Relaxed structures: BeCa on amorphous SiO2

The learned potential PET-MAD made the oxide and the electrode by melting and quenching. DFT then relaxed the atoms toward forces of 0.1 eV/Å.

A periodic stack of oxide and electrode (Be24Ca23O68Si34), relaxed in r2SCAN:
149
Lattice="10.5 0 0 0 10.5 0 0 0 25.3519" pbc="T T T"
Si 5.349 1.537 0.004
O 1.638 3.577 0.054
O 3.906 2.267 0.175
O 3.522 8.099 0.198
O 8.082 3.401 0.263
Si 1.946 7.694 0.343
O 8.577 9.139 0.375
O 1.571 6.108 0.491
O 6.152 8.077 0.463
Si 4.805 8.995 0.662
Si 2.718 2.9 1.013
O 6.371 1.914 1.16
Si 7.582 8.199 1.261
O 8.329 6.788 1.575
O 1.355 8.596 1.562
O 1.868 1.767 1.811
Si 7.661 2.829 1.834
O 8.712 1.547 2.197
O 3.311 3.902 2.157
O 4.631 9.32 2.246
O 8.501 4.238 2.428
O 7.156 8.826 2.714
Si 8.468 5.768 2.853
Si 1.128 9.149 3.063
O 10.098 9.784 3.13
O 6.701 2.937 3.263
Si 9.356 0.738 3.413
Si 1.676 1.464 3.363
Si 5.7 9.058 3.43
O 2.068 10.411 3.56
Si 3.211 4.004 3.76
O 9.768 6.074 3.807
O 7.189 6.158 3.837
O 0.153 1.646 3.948
O 1.593 7.951 4.048
O 2.395 5.346 4.141
O 2.389 2.635 4.275
O 5.038 7.918 4.365
O 5.924 10.315 4.401
O 4.611 3.953 4.521
O 8.399 0.696 4.722
Si 6.096 3.293 4.671
Si 2.055 6.712 4.963
Si 6.918 0.581 5.411
Si 9.951 5.467 5.371
Si 7.133 5.912 5.431
O 6.1 1.978 5.626
O 6.892 4.335 5.631
Ca 0.489 2.759 5.999
O 0.784 6.399 5.961
O 3.272 7 6.016
Si 4.777 7.879 6.031
O 8.592 6.254 6.144
O 6.089 6.767 6.348
O 7.067 10.471 6.889
Ca 4.973 10.363 7.868
Ca 1.932 6.427 8.111
Ca 7.717 7.115 8.234
Ca 8.567 0.605 8.454
Ca 5.081 3.747 9.434
Ca 1.292 3.001 9.795
Ca 1.532 9.859 10.173
Ca 4.433 7.611 10.581
Be 3.849 1.07 10.817
Be 1.645 7.014 11.002
Be 2.826 5.093 11.053
Ca 8.232 4.222 11.3
Ca 6.552 0.314 11.468
Be 3.677 3.081 11.652
Be 0.69 5.272 11.73
Be 10.496 1.341 11.949
Ca 9.544 8.148 12.13
Be 2.218 1.604 12.212
Be 5.62 2.997 12.534
Be 0.12 3.377 12.47
Be 3.333 10.127 12.622
Be 4.286 4.788 12.688
Be 2.561 6.219 12.825
Be 1.956 8.349 12.825
Be 4.344 1.409 12.862
Be 2.092 4.003 12.857
Be 1.117 10.383 13.205
Be 0.995 2.137 13.876
Ca 5.04 7.714 13.892
Be 3.719 3.07 13.975
Ca 8.776 1.381 14.126
Be 2.775 1.02 14.335
Be 3.272 5.208 14.61
Ca 0.068 5.444 14.612
Be 0.608 8.779 14.626
Be 2.59 9.463 14.608
Be 2.296 7.269 14.797
Ca 6.327 4.343 14.991
Be 0.889 0.432 15.268
Ca 5.301 0.546 15.417
Ca 8.457 8.592 16.203
Ca 2.24 2.862 16.565
Ca 4.501 6.853 17.349
Ca 1.713 9.168 17.348
Ca 8.7 1.892 17.649
O 2.979 0.066 18.81
O 0.586 8.64 19.094
Si 4.117 9.317 19.219
O 7.528 0.781 19.288
O 5.468 6.822 19.379
O 4.231 4.622 19.511
Ca 7.638 6.671 19.509
Si 8.008 9.572 19.516
O 2.696 2.512 19.579
O 5.333 10.347 19.765
Si 2.475 0.961 20.07
O 5.389 2.447 20.053
Si 6.233 1.087 20.264
Si 3.987 3.225 20.303
Si 4.879 5.811 20.441
Si 0.294 9.479 20.392
O 1.005 0.49 20.457
O 9.252 9.925 20.51
O 3.522 8.874 20.75
O 7.092 8.694 20.752
O 6.198 5.272 21.349
O 3.464 0.863 21.371
O 3.707 6.155 21.521
O 6.945 1.165 21.728
O 3.606 3.588 21.84
O 0.656 8.677 21.77
Si 3.737 9.868 22.02
Si 6.586 8.739 22.32
O 5.264 9.683 22.563
Si 3.486 4.996 22.665
O 6.068 7.302 22.815
O 8.289 3.087 23.044
Si 6.198 5.715 22.979
Si 7.309 1.789 23.194
O 7.918 8.996 23.185
Si 1.062 9.161 23.245
O 2.576 9.777 23.157
O 2.077 5.165 23.41
O 4.814 5.122 23.619
O 7.516 5.358 23.821
O 5.88 2.063 23.905
O 10.333 10.04 23.864
O 8.096 0.797 24.195
Si 8.539 4.147 24.29
O 1.195 7.955 24.294
Si 8.766 9.846 24.268
O 10.067 4.784 24.355
Si 1.146 4.957 24.745
O 5.01 10.428 25.289

A periodic stack of oxide and electrode (Be24Ca23O68Si34), relaxed in r2SCAN:
149
Lattice="10.5 0 0 0 10.5 0 0 0 25.6404" pbc="T T T"
O 3.814 0.232 0.169
O 1.429 5.835 0.376
O 2.851 3.606 0.545
O 5.215 8.599 0.834
Si 6.62 7.827 1.031
O 10.084 7.581 1.168
O 7.81 8.916 1.218
Si 4.313 9.807 1.383
O 1.738 1.388 1.714
Si 0.605 6.424 1.659
O 10.023 10.217 1.661
Si 2.646 2.749 1.92
Si 9.268 8.796 1.886
O 2.97 9.205 2.06
O 6.538 6.782 2.244
O 10.261 5.159 2.27
O 5.225 0.154 2.419
Si 0.285 0.965 2.356
O 10.001 2.415 2.408
O 4.065 2.449 2.595
O 1.506 7.134 2.825
O 1.779 3.657 2.956
Si 0.162 3.781 3.012
O 4.061 7.018 3.017
Si 2.838 8.021 3.166
O 9.023 8.415 3.442
Si 4.915 1.361 3.459
Si 5.559 6.673 3.576
O 0.454 0.436 3.879
O 6.269 2.012 4.055
O 5.533 5.298 4.318
O 3.961 0.747 4.625
O 10.309 3.849 4.598
O 5.964 7.941 4.556
O 2.844 8.765 4.62
O 9.38 6.24 4.941
Si 9.235 7.855 4.932
O 7.823 3.939 5.265
Si 0.33 10.328 5.375
Si 6.78 2.688 5.475
Si 9.215 4.719 5.505
O 0.011 8.736 5.479
Si 3.237 10.085 5.52
O 1.785 0.21 6
O 8.081 8.165 6.019
O 9.843 0.782 6.21
Ca 4.585 5.008 6.227
Si 6.366 7.949 6.177
O 7.466 1.507 6.385
O 5.492 3.048 6.355
Ca 0.696 2.621 6.462
O 4.065 9.875 6.855
O 9.794 4.557 6.996
Ca 5.408 1.128 7.567
Si 8.692 1.053 7.576
Ca 0.91 5.752 8.088
Ca 8.319 8.554 8.315
Ca 4.591 8.366 8.397
Ca 8.452 4.122 9.161
Ca 1.557 1.887 9.815
Ca 3.984 4.983 10.105
Ca 1.416 8.468 10.232
Be 9.522 6.725 10.39
Ca 8.507 0.668 10.579
Be 0.406 5.086 10.95
Ca 5.095 2.072 11.438
Be 6.644 4.487 11.779
Ca 6.915 7.372 11.772
Be 9.629 8.665 11.771
Be 10.265 3.139 11.912
Be 1.763 3.789 11.933
Be 0.513 10.488 12.021
Be 8.918 5.09 12.075
Be 0.01 6.794 12.141
Be 8.167 3.01 12.182
Be 1.689 1.696 12.606
Ca 2.776 6.339 12.955
Ca 3.626 9.895 13
Be 0.318 4.917 13.091
Be 0.885 8.627 13.149
Be 9.883 1.528 13.279
Be 3.187 3.22 13.287
Be 5.136 4.521 13.534
Be 6.65 3.006 13.586
Be 9.726 9.857 13.592
Be 7.418 4.97 13.661
Be 0.96 3.121 13.941
Be 1.119 0.172 14.017
Be 9.202 3.593 13.96
Ca 7.229 0.355 14.248
Be 4.773 2.506 14.541
Be 2.573 1.677 14.666
Ca 9.365 6.827 14.717
Ca 5.56 7.141 15.27
Ca 2.779 4.381 15.842
Ca 1.929 8.632 15.9
Ca 10.344 1.692 16.105
Ca 6.896 3.762 16.255
Ca 4.547 0.582 16.839
O 0.049 2.969 18.237
O 8.33 4.278 19.159
O 4.701 0.829 19.324
O 5.88 5.664 19.292
O 2.28 2.185 19.413
Si 9.932 4.063 19.383
O 0.253 0.462 19.522
Si 0.675 2.022 19.507
O 0.056 8.215 19.521
O 0.091 5.522 19.719
O 4.553 3.481 19.9
Si 7.391 5.401 19.923
Si 3.773 2.095 19.979
O 8.309 6.72 20.06
Si 9.929 6.905 20.281
Si 0.164 9.596 20.412
O 10.436 3.029 20.573
Si 5.2 4.805 20.568
Si 4.799 0.152 20.871
O 4.064 9.225 21.004
O 6.708 4.67 21.252
O 9.272 9.583 21.277
O 3.813 1.37 21.44
O 1.467 9.5 21.378
O 6.216 0.193 21.638
O 4.095 5.371 21.576
O 10.101 7.236 21.892
Si 2.833 8.971 22.07
O 2.741 7.407 22.455
Si 9.177 8.466 22.495
O 0.024 1.435 22.803
O 7.755 7.752 22.778
Si 3.787 6.251 22.916
Si 6.396 0.308 23.279
O 5.197 6.952 23.297
O 3.215 9.784 23.406
O 7.89 0.874 23.611
O 9.65 9.422 23.748
Si 9.491 0.569 23.8
O 5.122 1.172 23.81
Si 6.496 7.765 23.813
O 6.177 9.35 23.936
O 2.41 1.622 24.115
Si 0.862 2.082 24.107
O 3.12 5.311 24.068
Si 3.647 0.595 24.264
O 0.967 3.692 24.38
O 10.263 1.285 25.095
Si 2.098 4.625 25.155
O 6.908 7.12 25.23

A periodic stack of oxide and electrode (Be24Ca23O68Si34), relaxed in r2SCAN:
149
Lattice="10.5 0 0 0 10.5 0 0 0 25.1909" pbc="T T T"
O 10.439 9.878 0.03
O 0.513 1.867 0.383
O 0.942 5.485 0.381
Si 0.047 6.835 0.601
Si 1.338 9.423 0.731
O 3.437 4.658 0.94
Si 3.688 3.054 1.149
O 1.076 7.923 1.226
O 5.901 8.762 1.163
O 9.292 6.793 1.619
Si 1.166 1.554 1.845
O 5.065 2.663 1.909
O 1.637 10.495 1.902
O 2.457 2.491 2.044
O 6.602 0.48 2.452
Si 6.33 9.366 2.618
O 0.039 1.811 2.97
Si 5.827 1.793 3.049
O 7.714 8.554 3.015
Si 8.867 7.405 3.059
O 5.131 9.267 3.739
O 6.875 2.785 3.809
O 10.24 7.874 3.827
O 8.347 6.098 3.867
O 4.83 1.29 4.208
O 10.161 4.043 4.256
Si 10.346 2.432 4.44
Si 9.17 5.163 4.889
Si 4.486 10.327 4.865
O 2.027 6.865 5.107
O 2.846 10.468 5.087
O 8.963 1.973 5.203
Si 0.503 7.397 5.184
Si 7.549 2.801 5.272
O 1.04 1.93 5.368
O 7.976 4.363 5.661
O 10.09 6.131 5.812
Si 2.095 0.973 6.146
O 4.605 6.423 6.092
O 2.67 4.54 6.226
Si 3.029 6.135 6.253
O 0.361 8.478 6.34
O 5.066 10.07 6.333
O 6.768 2.378 6.59
O 3.128 1.98 6.912
Ca 6.024 4.918 7.128
O 1.353 0.139 7.335
Si 10.326 9.729 7.386
Si 2.872 3.588 7.644
Ca 4.751 8.189 7.623
O 2.652 6.783 7.726
Ca 5.176 1.339 7.838
Ca 8.729 1.792 7.857
Ca 0.4 6.771 8.142
Be 6.286 6.425 9.534
Ca 8.382 8.953 9.497
Be 8.263 5.507 9.572
Ca 3.491 5.64 9.677
Ca 1.517 10.346 9.72
Be 5.74 10.274 10.515
Ca 0.151 3.725 10.555
Be 9.739 6.446 10.651
Be 5.653 8.126 10.706
Be 6.779 4.704 10.848
Be 7.455 6.859 11.143
Be 0.641 7.91 11.405
Be 3.814 9.229 11.589
Be 5.547 6.22 11.672
Ca 7.878 1.498 11.82
Be 0.467 1.116 12.137
Ca 3.621 1.824 12.099
Be 7.309 8.946 12.14
Be 8.559 5.429 12.194
Be 9.104 7.659 12.194
Be 9.957 9.674 12.173
Be 1.58 9.597 12.395
Be 0.085 6.145 12.53
Be 5.589 10.061 12.583
Be 5.354 7.967 12.889
Ca 2.824 6.585 13.058
Be 7.285 7.098 13.313
Be 0.225 8.104 13.585
Ca 6.238 4.436 13.745
Be 8.678 8.795 13.894
Be 9.207 6.577 14.136
Ca 10.399 3.774 14.197
Be 6.595 8.968 14.266
Ca 3.498 9.818 14.615
Ca 0.062 0.363 14.91
Ca 6.593 1.029 15.603
Ca 5.164 7 16.067
Ca 1.082 7.075 16.274
Ca 3.31 3.321 16.536
Ca 8.43 8.185 16.629
Si 0.423 2.614 16.94
Ca 8.008 3.826 17.214
O 6.539 2.142 17.597
O 10.467 8.531 17.748
Ca 2.261 0.595 18.331
O 3.946 2.082 18.349
O 9.749 3.128 18.436
Si 5.479 1.771 18.74
O 5.54 0.131 19.041
Si 0.032 8.424 19.339
O 0.041 6.851 19.731
Si 10.363 3.424 19.868
O 1.147 4.463 19.871
O 1.448 9.058 20.012
O 9.238 9.141 20.025
O 5.918 2.464 20.191
O 4.05 8.866 20.281
Si 5.336 9.847 20.432
Si 1.058 5.915 20.576
O 2.482 6.696 20.611
O 0.372 2.082 20.687
O 9.233 4.157 20.833
O 6.66 8.975 20.762
Si 2.662 8.292 20.863
Si 8.203 9.052 21.267
O 5.011 0.461 21.589
Si 5.601 2 21.706
O 0.427 5.733 22.064
O 8.55 7.735 22.125
O 8.36 10.35 22.207
Si 0.697 2.116 22.284
Si 9.711 4.662 22.315
O 4.638 3.064 22.444
O 2.284 2.21 22.491
O 2.621 8.528 22.459
O 6.87 1.895 22.712
O 10.372 3.339 22.992
O 0.299 0.787 23.089
O 8.56 5.38 23.201
Si 7.613 0.648 23.404
Si 3.333 3.031 23.385
Si 8.538 6.985 23.551
O 2.659 4.473 23.672
Si 3.24 8.294 23.941
O 4.84 8.407 23.921
O 6.689 10.124 24.23
O 9.906 7.269 24.371
O 7.255 7.497 24.408
O 8.66 1.233 24.486
Si 10.212 0.847 24.594
O 2.924 6.848 24.566
O 3.682 2.386 24.846
Si 6.19 8.685 24.756
O 2.584 9.427 24.892
Si 2.479 5.374 25.009

A periodic stack of oxide and electrode (Be24Ca23O68Si34), relaxed in r2SCAN:
149
Lattice="10.5 0 0 0 10.5 0 0 0 24.9391" pbc="T T T"
Si 1.954 2.482 0.153
O 4.087 8.938 0.377
Si 7.997 4.375 0.527
O 6.638 5.241 0.526
O 0.697 3.222 0.87
O 9.331 5.147 1.032
Si 5.127 5.588 0.97
O 8.473 8.877 1.027
O 3.264 2.487 1.096
O 7.834 3.124 1.546
Si 0.168 4.511 1.685
O 1.37 5.591 1.712
O 5.101 7.001 1.742
Si 4.11 8.263 1.886
O 4.625 4.51 2.049
Si 4.238 2.972 2.284
O 2.628 7.786 2.343
O 5.605 2.114 2.354
O 10.448 7.658 2.446
Si 9.335 8.839 2.394
O 10.193 10.224 2.468
Si 1.342 6.885 2.693
Si 7.06 2.611 2.869
O 4.677 9.246 3.034
O 10.339 4.206 3.261
O 1.325 1.598 3.355
O 7.88 1.379 3.544
O 8.309 8.78 3.611
Si 0.5 0.256 3.736
O 3.543 2.886 3.74
O 6.936 3.753 4.05
O 1.321 6.197 4.201
O 1.496 9.649 4.358
Si 2.273 2.281 4.489
Si 0.536 4.817 4.597
Si 5.025 9.451 4.608
O 5.269 0.528 4.901
O 10.002 0.671 4.974
Si 8.497 1.212 5.038
O 8.148 6.633 5.125
Si 7.899 8.238 5.1
O 6.258 8.551 5.149
O 1.484 3.567 5.182
O 3.732 9.143 5.589
O 2.499 1.178 5.656
O 8.653 2.712 5.701
Si 7.221 3.577 5.657
Si 2.241 9.963 5.839
O 10.067 5.01 5.873
O 7.497 0.518 6.08
O 8.822 8.842 6.235
Si 5.952 1.029 6.305
O 6.03 2.664 6.282
Si 8.731 5.95 6.546
O 7.485 4.797 6.645
Ca 0.175 2.922 7.09
Ca 10.49 8.474 7.487
O 5.288 0.479 7.645
Ca 4.182 9.026 7.997
Ca 5.349 1.429 9.761
Ca 5.405 5.622 9.918
Ca 9.095 4.431 10.179
Ca 8.128 8.303 10.445
Ca 1.197 0.269 10.571
Ca 1.673 6.891 10.875
Ca 2.787 3.486 11.593
Ca 4.711 8.871 11.912
Be 5.956 3.63 12.09
Be 7.352 6.09 12.276
Ca 8.191 1.221 12.363
Be 9.64 5.687 12.583
Be 4.565 5.531 12.69
Be 3.136 0.68 12.825
Be 8.053 4.181 12.9
Be 5.041 1.683 13.144
Be 1.047 5.89 13.526
Be 3.105 6.86 13.54
Ca 10.234 8.59 13.539
Be 6.304 5.003 13.666
Be 5.918 7.055 13.688
Be 1.455 0.593 14.023
Be 6.692 2.9 14.012
Be 4.684 3.73 13.981
Ca 0.151 3.216 14.082
Be 2.664 9.171 14.123
Be 3.05 2.342 14.244
Be 2.794 4.759 14.238
Be 3.838 0.369 14.864
Be 4.67 5.751 14.908
Be 4.362 7.997 14.862
Ca 6.616 9.755 15
Be 9.839 0.516 15.073
Be 5.255 1.994 15.276
Ca 8.34 5.946 15.343
Be 6.163 4.221 15.661
Ca 1.875 6.98 16.094
Be 3.618 9.278 16.408
Ca 1.605 1.217 16.735
Ca 7.79 2.1 16.671
O 7.305 4.489 16.927
Si 4.671 0.678 17.013
Ca 3.801 3.68 17.227
Ca 5.32 6.984 17.488
Ca 9.475 9.047 17.557
O 1.897 3.075 18.166
Si 6.861 4.48 18.524
O 5.3 4.769 18.526
O 7.57 3.037 19.037
Ca 2.933 9.902 19.237
Si 1.199 2.774 19.545
O 7.485 5.673 19.48
O 10.161 3.362 19.552
O 1.138 1.122 19.703
O 0.666 9.297 19.803
O 9.252 7.411 19.986
O 9.136 1.044 20.125
Si 8.805 2.632 20.055
Si 0.012 0.293 20.734
Si 8.015 6.585 20.692
Si 10.334 8.294 20.809
O 1.926 3.296 20.9
O 6.984 7.701 21.323
O 8.429 3.146 21.53
O 9.645 9.546 21.553
O 0.676 7.358 21.812
O 8.528 5.718 21.949
O 0.68 0.874 22.169
Si 1.697 3.941 22.349
O 2.7 5.216 22.341
Si 9.005 4.274 22.529
O 0.121 4.271 22.593
Si 6.593 8.483 22.699
O 5.229 9.448 22.685
O 3.526 7.562 23.03
Si 0.746 7.732 23.408
O 7.72 9.351 23.402
O 1.429 9.199 23.524
Si 0.741 0.168 23.646
O 2.237 3.145 23.647
Si 2.998 6.15 23.605
Si 4.584 8.455 23.846
O 8.317 3.945 23.944
O 5.959 7.523 23.882
O 9.758 7.818 24.01
O 1.545 6.582 24.208
O 9.793 10.489 24.336
Si 8.917 9.144 24.439
O 1.621 0.957 24.732
O 4.036 5.565 24.691

A periodic stack of oxide and electrode (Be24Ca23O68Si34), relaxed in r2SCAN:
149
Lattice="10.5 0 0 0 10.5 0 0 0 24.9048" pbc="T T T"
O 6.355 4.285 0.379
Si 1.423 5.934 0.411
O 8.006 9.923 0.516
O 1.853 1.662 0.659
O 5.171 8.185 0.699
Si 0.988 3.05 0.767
O 1.713 4.464 1.039
O 1.369 9.554 0.958
O 0.933 6.972 1.558
Si 6.233 5.118 1.752
O 4.745 5.793 1.764
O 10.385 2.908 1.957
O 7.447 6.218 2.032
Si 4.553 7.398 1.958
Si 1.56 8.377 2.058
Si 8.137 10.323 2.066
O 3.111 8.007 2.302
O 7.208 1.157 2.382
O 9.681 0.129 2.454
O 7.658 9.115 3.084
O 6.611 4.35 3.18
O 5.409 7.602 3.343
Si 10.101 3.491 3.435
O 9.347 4.899 3.375
O 0.857 8.891 3.435
O 5.364 10.173 3.364
Si 7.837 5.495 3.489
Si 6.14 1.084 3.6
Si 0.14 10.314 3.727
O 1.329 0.945 3.924
Si 6.235 8.902 3.852
O 4.927 2.086 3.997
O 1.046 3.581 4.246
O 9.201 2.455 4.314
O 7.581 6.249 4.862
O 7.004 0.973 4.999
Si 1.499 2.177 4.978
O 9.706 10.462 5.074
Ca 5.361 6.275 5.443
Si 4.396 1.736 5.519
O 6.205 8.725 5.468
Si 9.473 1.498 5.609
O 2.938 2.41 5.643
O 4.376 0.17 5.895
O 0.433 1.96 6.195
Si 6.835 1.34 6.606
O 5.52 2.384 6.579
Ca 1.613 5.167 6.708
O 8.413 1.81 6.833
Si 5.24 9.454 6.756
Ca 8.365 6.876 7.016
O 6.496 10.489 7.43
Ca 4.878 3.859 8.5
Ca 8.742 3.518 8.625
Ca 4.207 7.408 8.715
Be 6.883 5.98 9.432
Ca 0.529 7.729 9.418
Be 1.012 4.854 9.586
Ca 7.092 10.291 9.984
Ca 0.625 0.904 10.235
Be 9.311 5.625 10.299
Be 8.286 7.62 10.262
Be 2.683 6.146 10.829
Be 6.2 7.585 10.842
Be 10.301 3.605 10.874
Be 5.053 5.759 10.965
Ca 2.783 3.449 11.484
Be 7.56 5.989 11.455
Be 0.636 5.426 11.599
Be 4.23 7.66 11.653
Be 9.39 9.225 11.802
Ca 6.557 3.441 11.916
Be 9.201 2.12 11.97
Be 9.524 6.932 12.033
Be 7.662 8.017 12.286
Be 9.16 4.674 12.367
Ca 3.956 0.262 12.473
Ca 1.579 8.208 12.651
Be 5.716 8.666 12.696
Be 3.757 5.874 12.772
Be 0.302 3.319 12.853
Be 5.957 6.543 12.861
Be 8.087 6.214 13.488
Be 9.149 8.188 13.797
Be 8.994 3.073 13.918
Ca 7.434 0.296 13.952
Ca 0.389 0.707 14.131
Be 7.048 7.837 14.304
Ca 0.26 5.636 14.532
Ca 4.231 7.706 15.018
Ca 3.009 3.645 15.335
Ca 6.817 4.619 15.467
Ca 8.352 8.506 16.804
Ca 4.602 0.553 17.007
Si 0.819 4.638 17.33
O 7.348 5.28 17.687
O 1.913 3.352 17.771
O 1.366 6.027 18.132
Ca 9.198 1.885 18.217
O 9.804 4.223 18.158
Ca 5.306 5.994 18.233
Si 8.476 4.974 18.777
O 2.703 0.817 18.894
Si 1.913 2.372 19.127
O 2.541 8.398 19.085
Si 2.024 6.847 19.346
O 8.999 6.359 19.419
O 0.429 2.068 19.483
Si 9.613 9.654 19.573
Si 2.235 9.919 19.74
O 3.379 5.909 19.765
O 7.803 4.048 19.991
O 0.681 9.95 20.062
O 8.685 0.463 20.182
O 2.78 3.265 20.249
O 0.893 6.862 20.508
O 5.223 4.162 20.621
Si 3.617 4.554 20.728
Si 9.779 7.008 20.679
O 9.261 8.521 20.758
Si 6.709 3.61 21.128
O 3.092 9.999 21.129
O 6.921 1.996 21.33
Si 8.259 1.073 21.611
O 9.348 6.25 22.03
O 9.442 2.038 22.196
O 3.198 5.132 22.203
O 2.573 7.826 22.516
O 6.894 4.248 22.606
Si 2.983 9.414 22.625
O 8.09 10.459 22.789
Si 3.321 6.489 23.092
O 4.888 6.855 23.264
O 4.411 9.451 23.403
O 1.967 10.342 23.483
Si 9.429 6.549 23.609
O 6.841 8.419 23.607
Si 9.656 2.17 23.784
O 9.316 8.159 23.907
Si 8.142 9.297 23.925
Si 5.32 8.243 23.988
Si 7.485 4.218 24.114
O 0.355 6.025 24.132
O 0.307 3.221 24.205
O 8.34 5.578 24.302
O 10.202 0.751 24.44
O 8.278 2.812 24.379
O 2.825 6.335 24.626
Si 1.238 0.308 24.848

A periodic stack of oxide and electrode (Be24Ca23O68Si34), relaxed in r2SCAN:
149
Lattice="10.5 0 0 0 10.5 0 0 0 23.8498" pbc="T T T"
Si 6.364 5.188 0.307
Si 3.53 6.109 0.282
O 2.609 4.764 0.385
O 5.061 9.817 0.413
O 8.719 2.876 0.468
Si 3.735 0.273 0.611
O 7.606 10.144 0.7
O 4.998 5.801 0.845
O 0.306 5.791 0.918
Si 10.492 7.38 0.942
O 8.885 7.426 1.137
O 2.956 7.235 1.245
O 2.59 9.823 1.223
O 0.601 3.159 1.368
Si 1.324 4.629 1.379
O 7.471 5.131 1.491
O 3.776 1.581 1.559
Si 9.62 2.562 1.792
O 9.46 0.938 2.039
O 0.78 8.179 2.12
Si 2.388 8.47 2.092
Si 8.029 0.153 2.209
Si 8.107 6.452 2.182
O 6.949 1.213 2.794
O 6.832 7.247 2.784
O 1.814 4.942 2.893
Si 3.831 2.036 3.103
O 9.119 3.283 3.132
O 5.131 3.034 3.335
O 8.045 9.469 3.338
O 9.187 6.202 3.375
O 3.119 8.581 3.515
O 2.442 2.561 3.71
O 4.527 0.84 4.008
Si 5.968 1.732 3.969
Si 7.068 8.311 3.978
Si 1.873 4.011 4.21
O 5.657 8.886 4.481
Si 9.305 3.249 4.807
Si 4.107 8.354 4.809
O 0.403 3.86 4.894
Si 8.922 6.223 4.991
O 4.193 6.779 5.14
O 7.833 7.484 5.189
O 8.357 4.681 5.252
O 2.719 4.637 5.408
O 6.465 1.842 5.469
O 10.066 6.539 6.057
O 3.62 9.208 6.071
Si 3.876 5.594 6.324
Ca 6.515 3.833 6.606
Ca 4.92 0.442 6.715
Ca 0.926 4.921 6.988
Ca 9.088 1.313 7.276
Ca 9.114 7.782 7.767
Ca 2.561 8.22 7.768
Be 2.407 1.728 9.031
Be 6.611 1.799 9.03
Be 4.52 1.825 9.251
Ca 3.775 4.646 9.255
Be 9.906 10.089 9.443
Be 1.481 10.195 9.508
Be 7.821 0.044 9.694
Be 1.076 3.511 9.71
Be 3.581 10.48 9.682
Be 0.364 1.498 9.811
Ca 8.719 3.886 9.803
Be 0.671 5.787 9.85
Ca 6.236 7.721 9.982
Be 0.365 8.183 10.027
Be 5.674 0.151 10.134
Be 9.431 6.797 10.627
Be 8.834 8.909 10.868
Be 0.467 9.832 11.306
Ca 2.875 8.083 11.425
Be 6.965 9.816 11.663
Ca 2.444 1.636 11.827
Ca 5.793 2.361 11.922
Be 4.906 9.99 12.184
Ca 9.146 1.111 12.416
Be 10.205 8.112 12.35
Ca 0.581 5.095 12.729
Ca 7.694 5.79 12.659
Be 5.961 8.178 12.908
Be 8.142 8.69 13.028
Be 6.4 10.218 13.691
Ca 4.186 5.743 13.806
Be 4.416 0.63 14.111
Be 4.547 8.983 14.131
Be 9.58 7.598 14.362
Ca 1.526 9.481 14.36
Ca 6.454 2.64 15.358
Ca 2.35 2.597 15.492
Ca 6.893 7.077 15.613
Ca 8.549 10.077 15.907
Ca 0.693 6.293 16.434
Ca 4.992 10.191 16.84
O 6.928 0.98 17.103
O 9.158 1.799 18.013
O 1.513 1.942 18.278
Si 7.017 8.459 18.305
Si 7.568 1.6 18.436
O 6.529 6.861 18.429
O 4.215 2.511 18.642
O 6.817 3.023 18.723
Si 10.471 2.035 18.919
O 1.04 5.865 18.863
O 5.786 9.44 19.166
Si 2.776 2.2 19.335
Si 5.407 3.303 19.471
O 5.141 4.889 19.465
O 10.313 3.54 19.556
O 7.978 8.714 19.692
O 7.446 0.793 19.849
Si 6.132 6.121 19.818
Si 1.036 4.521 19.918
O 10.443 0.907 20.05
O 2.345 3.579 20.084
O 2.903 7.194 20.127
Si 1.349 6.837 20.219
O 3.023 0.948 20.316
Si 6.939 9.813 20.329
O 7.448 5.515 20.552
O 0.511 8.124 20.655
O 5.396 7.182 20.804
O 5.348 2.751 21.001
O 1.024 5.538 21.193
Si 3.926 7.587 21.324
Si 10.451 0.612 21.629
O 3.702 9.177 21.567
Si 2.911 0.083 21.685
O 7.788 2.643 21.838
O 8.918 7.258 21.837
O 6.636 9.714 21.938
Si 8.171 5.867 21.965
Si 10.057 8.353 21.977
O 9.446 9.875 21.953
O 1.348 10.415 21.998
Si 6.256 2.657 22.34
O 10.24 2.042 22.368
O 9.186 4.665 22.412
O 3.578 6.703 22.624
Si 9.04 3.08 22.752
O 3.432 0.872 22.98
O 7.004 6.151 23.035
O 6.062 1.352 23.219
O 5.979 3.835 23.385
O 0.356 8.063 23.357
Si 6.402 10.308 23.467
